Relaxed surfaces of YBi2Mn3O11 (Pn-3)

Miller indices refer to the conventional cell with roughly a = 9.1 Å. A slab's termination, or an adsorbate's site, needn't be the most stable one. Unless it was free, the lattice is the bulk crystal's, which may come from another functional.

A (111) slab with O added as an adsorbate (Bi16Mn24O89Y8, net moment 64 μB), relaxed in RPBE with the first 100 atoms held:
137
Lattice="13.0488 0 0 6.5244 11.3006 0 0 0 26.6725" pbc="T T F"
O 5.315 1.037 6.066
O 9.493 4.084 6.066
O 4.766 6.179 6.066
O 0 0 6.341
O 15.264 6.115 7.29
O 10.712 6.325 7.29
O 13.17 10.162 7.29
Mn 5.601 0.21 7.398
Bi 13.22 2.089 7.402
Mn 10.067 4.745 7.398
Mn 3.906 6.346 7.398
Bi 8.247 10.108 7.402
Bi 17.679 10.405 7.402
O 9.134 0.193 7.975
O 2.125 3.294 7.975
O 8.314 7.814 7.975
O 11.06 3.651 8.363
O 17.406 7.752 8.363
O 10.681 11.198 8.363
O 6.642 1.04 8.524
O 4.104 5.029 8.524
O 8.827 5.232 8.524
O 1.448 0.739 8.574
O 11.684 0.885 8.574
Bi 6.524 3.767 8.64
O 6.44 9.677 8.574
Mn 15.156 4.907 8.848
Mn 9.72 7.023 8.848
Mn 14.271 10.672 8.848
O 13.326 5.229 8.859
O 10.914 8.447 8.859
O 14.907 8.926 8.859
Y 13.049 7.534 9.367
Y 9.805 1.743 9.595
Y 3.132 1.937 9.595
Y 6.636 7.62 9.595
O 13.016 2.734 10.016
Mn 12.036 4.395 9.98
Mn 16.273 8.226 9.98
O 17.221 9.905 10.016
O 8.909 9.962 10.016
Mn 10.837 9.98 9.98
O 5.127 2.945 10.068
O 7.935 2.968 10.068
O 6.511 5.388 10.068
O 11.182 6.091 10.054
O 15.231 6.639 10.054
O 12.733 9.871 10.054
Bi 0 0 10.267
O 8.443 0.086 10.489
O 2.377 3.945 10.489
O 8.753 7.269 10.489
O 4.264 0.356 11.01
O 10.608 3.515 11.01
O 4.701 7.43 11.01
O 10.851 0.879 11.404
O 1.86 1.464 11.404
O 6.862 8.958 11.404
O 13.04 4.782 11.544
O 10.67 8.917 11.544
O 15.436 8.902 11.544
Bi 6.268 1.695 11.618
Mn 14.033 3.162 11.557
Bi 8.447 4.581 11.618
Bi 4.858 5.025 11.618
Mn 8.77 8.867 11.557
Mn 16.343 10.572 11.557
O 13.049 7.534 11.685
O 6.524 3.767 12.487
Mn 3.23 0.728 12.615
O 4.137 2.398 12.628
O 8.903 2.383 12.628
Mn 10.803 2.433 12.615
Bi 14.715 6.276 12.555
O 6.533 6.519 12.628
Bi 11.126 6.72 12.555
Mn 5.54 8.139 12.615
Bi 13.305 9.606 12.555
O 12.711 2.343 12.769
O 17.713 9.837 12.769
O 8.722 10.422 12.769
O 14.872 3.871 13.162
O 8.965 7.786 13.162
O 15.309 10.945 13.162
O 10.821 4.031 13.684
O 17.196 7.355 13.684
O 11.13 11.215 13.684
Bi 0 0 13.905
O 6.841 1.429 14.119
O 4.342 4.662 14.119
O 8.391 5.21 14.119
O 13.062 5.913 14.104
O 11.638 8.333 14.104
O 14.446 8.356 14.104
Mn 8.736 1.32 14.192
O 10.664 1.339 14.157
O 2.352 1.395 14.157
Mn 3.3 3.075 14.192
Mn 7.537 6.906 14.192
O 6.557 8.566 14.157
Y 12.968 3.685 14.569
Y 16.422 9.388 14.569
Y 9.756 9.528 14.569
Y 6.524 3.767 14.832
Mn 5.388 0.615 15.293
O 4.639 2.35 15.33
O 8.694 2.842 15.33
Mn 9.822 4.358 15.293
O 6.241 6.108 15.33
Mn 4.363 6.327 15.293
Bi 13.049 7.534 15.526
O 13.073 1.605 15.616
O 10.689 6.103 15.618
O 15.468 6.205 15.618
O 12.99 10.293 15.618
O 7.902 10.477 15.616
O 18.171 10.52 15.616
O 8.943 0.111 15.786
O 2.15 3.5 15.786
O 8.481 7.689 15.786
O 11.243 3.563 16.188
O 17.39 7.956 16.188
O 10.513 11.083 16.188
Bi 2.197 1.025 16.479
Bi 11.063 1.39 16.479
Bi 6.314 8.886 16.479
O 6.43 1.177 16.848
Mn 15.668 4.912 16.807
O 8.815 4.981 16.848
O 4.328 5.143 16.848
Mn 9.469 6.576 16.807
Mn 14.01 11.113 16.807
O 14.828 5.045 18.153
O 10.004 7.237 18.153
O 14.314 10.319 18.153
O 0 0 18.402
O 0 0 19.674

A (111) slab with O added as an adsorbate (Bi16Mn24O89Y8, net moment 64 μB), relaxed in RPBE with the first 100 atoms held:
137
Lattice="13.0488 0 0 6.5244 11.3006 0 0 0 26.6725" pbc="T T F"
O 5.315 1.037 6.066
O 9.493 4.084 6.066
O 4.766 6.179 6.066
O 0 0 6.341
O 15.264 6.115 7.29
O 10.712 6.325 7.29
O 13.17 10.162 7.29
Mn 5.601 0.21 7.398
Bi 13.22 2.089 7.402
Mn 10.067 4.745 7.398
Mn 3.906 6.346 7.398
Bi 8.247 10.108 7.402
Bi 17.679 10.405 7.402
O 9.134 0.193 7.975
O 2.125 3.294 7.975
O 8.314 7.814 7.975
O 11.06 3.651 8.363
O 17.406 7.752 8.363
O 10.681 11.198 8.363
O 6.642 1.04 8.524
O 4.104 5.029 8.524
O 8.827 5.232 8.524
O 1.448 0.739 8.574
O 11.684 0.885 8.574
Bi 6.524 3.767 8.64
O 6.44 9.677 8.574
Mn 15.156 4.907 8.848
Mn 9.72 7.023 8.848
Mn 14.271 10.672 8.848
O 13.326 5.229 8.859
O 10.914 8.447 8.859
O 14.907 8.926 8.859
Y 13.049 7.534 9.367
Y 9.805 1.743 9.595
Y 3.132 1.937 9.595
Y 6.636 7.62 9.595
O 13.016 2.734 10.016
Mn 12.036 4.395 9.98
Mn 16.273 8.226 9.98
O 17.221 9.905 10.016
O 8.909 9.962 10.016
Mn 10.837 9.98 9.98
O 5.127 2.945 10.068
O 7.935 2.968 10.068
O 6.511 5.388 10.068
O 11.182 6.091 10.054
O 15.231 6.639 10.054
O 12.733 9.871 10.054
Bi 0 0 10.267
O 8.443 0.086 10.489
O 2.377 3.945 10.489
O 8.753 7.269 10.489
O 4.264 0.356 11.01
O 10.608 3.515 11.01
O 4.701 7.43 11.01
O 10.851 0.879 11.404
O 1.86 1.464 11.404
O 6.862 8.958 11.404
O 13.04 4.782 11.544
O 10.67 8.917 11.544
O 15.436 8.902 11.544
Bi 6.268 1.695 11.618
Mn 14.033 3.162 11.557
Bi 8.447 4.581 11.618
Bi 4.858 5.025 11.618
Mn 8.77 8.867 11.557
Mn 16.343 10.572 11.557
O 13.049 7.534 11.685
O 6.524 3.767 12.487
Mn 3.23 0.728 12.615
O 4.137 2.398 12.628
O 8.903 2.383 12.628
Mn 10.803 2.433 12.615
Bi 14.715 6.276 12.555
O 6.533 6.519 12.628
Bi 11.126 6.72 12.555
Mn 5.54 8.139 12.615
Bi 13.305 9.606 12.555
O 12.711 2.343 12.769
O 17.713 9.837 12.769
O 8.722 10.422 12.769
O 14.872 3.871 13.162
O 8.965 7.786 13.162
O 15.309 10.945 13.162
O 10.821 4.031 13.684
O 17.196 7.355 13.684
O 11.13 11.215 13.684
Bi 0 0 13.905
O 6.841 1.429 14.119
O 4.342 4.662 14.119
O 8.391 5.21 14.119
O 13.062 5.913 14.104
O 11.638 8.333 14.104
O 14.446 8.356 14.104
Mn 8.736 1.32 14.192
O 10.664 1.339 14.157
O 2.352 1.395 14.157
Mn 3.3 3.075 14.192
Mn 7.537 6.906 14.192
O 6.557 8.566 14.157
Y 12.974 3.677 14.584
Y 16.43 9.378 14.577
Y 9.752 9.53 14.579
Y 6.516 3.77 14.838
Mn 5.379 0.614 15.298
O 4.643 2.353 15.327
O 8.69 2.84 15.328
Mn 9.821 4.353 15.293
O 6.244 6.096 15.323
Mn 4.374 6.345 15.304
Bi 13.05 7.534 15.529
O 13.076 1.599 15.642
O 10.7 6.092 15.611
O 15.47 6.231 15.612
O 12.995 10.293 15.612
O 7.897 10.476 15.625
O 18.166 10.525 15.595
O 8.944 0.116 15.784
O 2.145 3.53 15.777
O 8.5 7.685 15.781
O 11.238 3.55 16.186
O 17.396 7.97 16.194
O 10.517 11.066 16.196
Bi 2.187 1 16.548
Bi 11.061 1.374 16.485
Bi 6.324 8.944 16.541
Mn 15.659 4.933 16.795
O 8.822 4.982 16.845
Mn 9.483 6.576 16.798
Mn 14.009 11.112 16.805
O 6.426 1.173 16.851
O 4.32 5.16 16.852
O 14.804 5.071 18.131
O 10.028 7.238 18.139
O 14.313 10.314 18.148
O 6.249 10.816 18.414
O 0.856 0.148 18.621
